Relaxed structures: I4/m Ti5Te4(100) on R-3m Ba3As2O8(0001)

3 cells of Ti5Te4(100) on 4 of Ba3As2O8(0001), with [010] along [10-10]; the film is strained by +2.6% and −1.9% in the plane and +0.3% along its normal. The learned potential PET-MAD placed the film on the substrate, for up to three pairs of terminations. DFT then relaxed up to 6 Å on each side of the interface, with the rest of the substrate held and the rest of the film rigid, and the same atoms of each slab alone.

The interface (24 As, 36 Ba, 96 O, 36 Te and 45 Ti atoms), relaxed in r2SCAN+rVV10:
237
Lattice="0 9.9625 0 -11.5038 0 0 0 0 51.2" pbc="T T F"
Ba -8.623 4.979 6.715
Ba -2.872 4.979 6.715
Ba -11.499 9.96 6.715
Ba -5.747 9.96 6.715
O -8.642 0.076 7.143
O -2.89 0.076 7.143
O -5.766 5.057 7.143
O -0.015 5.057 7.143
O -7.248 2.444 7.15
O -1.496 2.444 7.15
O -9.993 2.469 7.153
O -4.241 2.469 7.153
O -10.124 7.425 7.15
O -7.117 7.45 7.153
O -4.372 7.425 7.15
O -1.365 7.45 7.153
As -8.627 1.66 7.743
As -2.875 1.66 7.743
As -5.751 6.641 7.743
As 0.001 6.641 7.743
Ba -11.502 3.325 9.23
Ba -5.75 3.325 9.23
O -8.628 4.978 9.172
O -2.876 4.978 9.172
Ba -8.626 8.307 9.23
Ba -2.874 8.307 9.23
O -5.752 9.959 9.172
O 0 9.959 9.172
O -8.628 1.651 9.439
O -2.876 1.651 9.439
O -5.752 6.632 9.439
O 0 6.632 9.439
As -5.752 0 10.864
As 0 0 10.864
As -8.627 4.981 10.864
As -2.876 4.981 10.864
O -5.752 1.603 11.42
O 0 1.603 11.42
O -10.016 4.18 11.42
O -7.24 4.18 11.42
O -4.264 4.18 11.42
O -1.488 4.18 11.42
O -8.628 6.584 11.42
O -2.876 6.584 11.42
O -10.116 9.161 11.42
O -7.14 9.161 11.42
O -4.364 9.161 11.42
O -1.388 9.161 11.42
Ba -8.628 1.66 11.989
Ba -2.876 1.66 11.989
Ba -5.752 6.642 11.989
Ba 0 6.642 11.989
Ba -5.752 3.321 13.635
Ba 0 3.321 13.635
Ba -8.628 8.302 13.635
Ba -2.876 8.302 13.635
O -10.116 0.801 14.203
O -7.14 0.801 14.203
O -4.364 0.801 14.203
O -1.388 0.801 14.203
O -8.628 3.378 14.203
O -2.876 3.378 14.203
O -10.016 5.783 14.203
O -7.24 5.783 14.203
O -4.264 5.783 14.203
O -1.488 5.783 14.203
O -5.752 8.36 14.203
O 0 8.36 14.203
As -5.752 0 14.783
As 0 0 14.783
As -8.628 4.981 14.783
As -2.876 4.981 14.783
O -5.752 3.321 16.214
O 0 3.321 16.214
O -8.628 8.302 16.214
O -2.876 8.302 16.214
Ba -8.628 1.66 16.346
Ba -2.876 1.66 16.346
Ba -5.752 6.642 16.346
Ba 0 6.642 16.346
O -5.752 0 16.477
O 0 0 16.477
O -8.628 4.981 16.477
O -2.876 4.981 16.477
As -5.752 3.321 17.908
As 0 3.321 17.908
As -8.628 8.302 17.908
As -2.876 8.302 17.908
O -10.116 2.519 18.488
O -7.14 2.519 18.488
O -4.364 2.519 18.488
O -1.388 2.519 18.488
O -5.752 4.924 18.488
O 0 4.924 18.488
O -10.016 7.501 18.488
O -7.24 7.501 18.488
O -4.264 7.501 18.488
O -1.488 7.501 18.488
O -8.628 9.905 18.488
O -2.876 9.905 18.488
Ba -5.752 0 19.056
Ba 0 0 19.056
Ba -8.628 4.981 19.056
Ba -2.876 4.981 19.056
Ba -8.628 1.66 20.703
Ba -2.876 1.66 20.703
Ba -5.752 6.642 20.703
Ba 0 6.642 20.703
O -4.37 4.117 21.247
O -1.38 4.117 21.245
O -5.75 1.717 21.292
O -0.001 1.716 21.291
O -10.116 4.116 21.255
O -7.138 4.117 21.256
O -8.627 6.703 21.288
O -2.875 6.697 21.315
O -10.01 9.102 21.258
O -7.245 9.102 21.259
O -4.258 9.099 21.257
O -1.493 9.098 21.258
As -11.502 3.324 21.817
As -5.753 3.324 21.819
As -8.627 8.307 21.828
As -2.875 8.307 21.834
O -8.629 1.723 23.265
O -2.876 1.797 23.295
O -11.452 6.721 23.261
O -5.803 6.729 23.26
Ba -11.5 9.905 23.45
O -5.746 3.378 23.509
O -0.006 3.378 23.507
Ba -2.872 4.892 23.452
Ba -8.629 4.964 23.456
O -8.628 8.352 23.52
O -2.876 8.383 23.523
Ba -5.752 9.905 23.451
As -8.627 1.668 24.955
As -2.875 1.667 24.985
As -11.491 6.645 24.952
As -5.761 6.647 24.95
O -4.251 0.849 25.532
O -1.5 0.847 25.531
O -9.999 0.862 25.534
O -7.254 0.863 25.532
O -10.141 5.819 25.55
O -7.11 5.817 25.545
O -4.362 5.853 25.477
O -1.387 5.854 25.483
O -8.628 3.237 25.591
O -11.491 8.212 25.595
O -5.762 8.211 25.6
O -2.872 3.221 25.673
Ba -11.492 3.262 25.957
Ba -5.762 3.267 25.959
Ba -2.872 8.299 25.992
Ba -8.627 8.352 25.993
Te -8.554 5.684 28.618
Te -4.734 5.748 28.64
Te -0.87 5.748 28.642
Ti -2.807 4.049 29.695
Ti -10.446 4.059 29.799
Ti -6.657 4.066 29.807
Ti -10.466 6.727 30.416
Ti -6.644 6.729 30.413
Ti -2.799 6.719 30.409
Te -8.553 2.262 30.803
Te -4.711 2.277 30.763
Te -0.893 2.278 30.759
Ti -8.558 5.09 31.499
Ti -4.687 5.083 31.493
Ti -0.912 5.082 31.493
Te -4.718 7.945 32.02
Te -0.886 7.946 32.022
Te -8.554 7.952 32.023
Ti -10.489 3.137 32.668
Ti -6.62 3.138 32.669
Ti -2.8 3.13 32.671
Ti -10.471 6.342 33.312
Ti -6.637 6.34 33.31
Ti -2.802 6.346 33.316
Te -10.473 0.635 33.748
Te -6.634 0.634 33.749
Te -2.802 0.634 33.749
Te -8.554 4.444 34.235
Te -4.714 4.451 34.238
Te -0.889 4.451 34.239
Ti -8.554 8.78 34.666
Ti -4.719 8.78 34.666
Ti -0.885 8.78 34.666
Ti -8.553 1.904 35.314
Ti -4.719 1.904 35.314
Ti -0.884 1.904 35.314
Te -10.471 7.21 35.953
Te -6.636 7.21 35.953
Te -2.802 7.21 35.953
Ti -10.471 0.061 36.541
Ti -6.636 0.061 36.541
Ti -2.801 0.061 36.541
Te -10.471 2.875 37.13
Te -6.636 2.875 37.13
Te -2.802 2.875 37.13
Ti -8.553 8.18 37.769
Ti -4.718 8.18 37.769
Ti -0.884 8.18 37.769
Ti -8.553 1.303 38.417
Ti -4.718 1.303 38.417
Ti -0.884 1.303 38.417
Te -8.553 5.622 38.807
Te -4.718 5.622 38.807
Te -0.883 5.622 38.807
Te -10.472 9.44 39.34
Te -6.638 9.44 39.34
Te -2.803 9.44 39.34
Ti -10.468 3.759 39.762
Ti -6.633 3.759 39.762
Ti -2.799 3.759 39.762
Ti -10.469 6.909 40.397
Ti -6.634 6.909 40.397
Ti -2.799 6.909 40.397
Te -8.553 2.16 41.076
Te -4.719 2.16 41.076
Te -0.884 2.16 41.076
Ti -8.553 5.032 41.59
Ti -4.719 5.032 41.59
Ti -0.884 5.032 41.59
Te -8.553 7.852 42.282
Te -4.719 7.852 42.282
Te -0.884 7.852 42.282
Ti -10.471 3.378 42.734
Ti -6.636 3.378 42.734
Ti -2.802 3.378 42.734
Ti -10.474 6.084 43.341
Ti -6.639 6.084 43.341
Ti -2.804 6.084 43.341
Te -8.553 4.407 44.5
Te -4.719 4.407 44.5
Te -0.884 4.407 44.5

The strained slab of I4/m Ti5Te4(100) alone (36 Te and 45 Ti atoms), relaxed in r2SCAN+rVV10:
81
Lattice="0 9.9625 0 -11.5038 0 0 0 0 30.24" pbc="T T F"
Te -8.552 5.724 7.199
Te -4.717 5.727 7.2
Te -0.881 5.724 7.199
Ti -10.469 4.048 8.336
Ti -6.632 4.051 8.339
Ti -2.801 4.051 8.338
Ti -10.468 6.725 8.984
Ti -6.636 6.721 8.986
Ti -2.797 6.723 8.984
Te -8.551 2.276 9.371
Te -4.716 2.276 9.372
Te -0.882 2.276 9.371
Ti -8.558 5.088 10.068
Ti -4.713 5.088 10.068
Ti -0.878 5.088 10.068
Te -8.551 7.95 10.598
Te -4.716 7.949 10.598
Te -0.882 7.951 10.597
Ti -10.469 3.147 11.253
Ti -6.634 3.148 11.252
Ti -2.798 3.147 11.253
Ti -6.634 6.349 11.89
Ti -10.469 6.352 11.892
Ti -2.798 6.351 11.891
Te -10.468 0.644 12.329
Te -6.634 0.644 12.329
Te -2.799 0.644 12.329
Te -8.552 4.461 12.817
Te -4.716 4.461 12.817
Te -0.882 4.462 12.818
Ti -8.551 8.792 13.245
Ti -4.717 8.792 13.245
Ti -0.882 8.792 13.245
Ti -8.551 1.915 13.892
Ti -4.716 1.915 13.892
Ti -0.882 1.915 13.892
Te -10.469 7.221 14.532
Te -6.634 7.221 14.532
Te -2.799 7.221 14.532
Ti -10.468 0.072 15.12
Ti -6.633 0.072 15.12
Ti -2.799 0.072 15.12
Te -10.468 2.886 15.708
Te -6.634 2.886 15.708
Te -2.799 2.886 15.708
Ti -8.55 8.191 16.348
Ti -4.716 8.191 16.348
Ti -0.881 8.191 16.348
Ti -8.55 1.314 16.996
Ti -4.716 1.314 16.996
Ti -0.881 1.314 16.996
Te -8.55 5.633 17.386
Te -4.716 5.633 17.386
Te -0.881 5.633 17.386
Te -10.47 9.451 17.919
Te -6.635 9.451 17.919
Te -2.801 9.451 17.919
Ti -10.465 3.77 18.341
Ti -6.631 3.77 18.341
Ti -2.796 3.77 18.341
Ti -10.466 6.92 18.976
Ti -6.631 6.92 18.976
Ti -2.797 6.92 18.976
Te -8.551 2.171 19.655
Te -4.716 2.171 19.655
Te -0.882 2.171 19.655
Ti -8.551 5.043 20.169
Ti -4.716 5.043 20.169
Ti -0.882 5.043 20.169
Te -8.551 7.863 20.861
Te -4.716 7.863 20.861
Te -0.881 7.863 20.861
Ti -10.469 3.39 21.313
Ti -6.634 3.39 21.313
Ti -2.799 3.39 21.313
Ti -10.471 6.096 21.92
Ti -6.637 6.096 21.92
Ti -2.802 6.096 21.92
Te -8.551 4.418 23.079
Te -4.716 4.418 23.079
Te -0.882 4.418 23.079
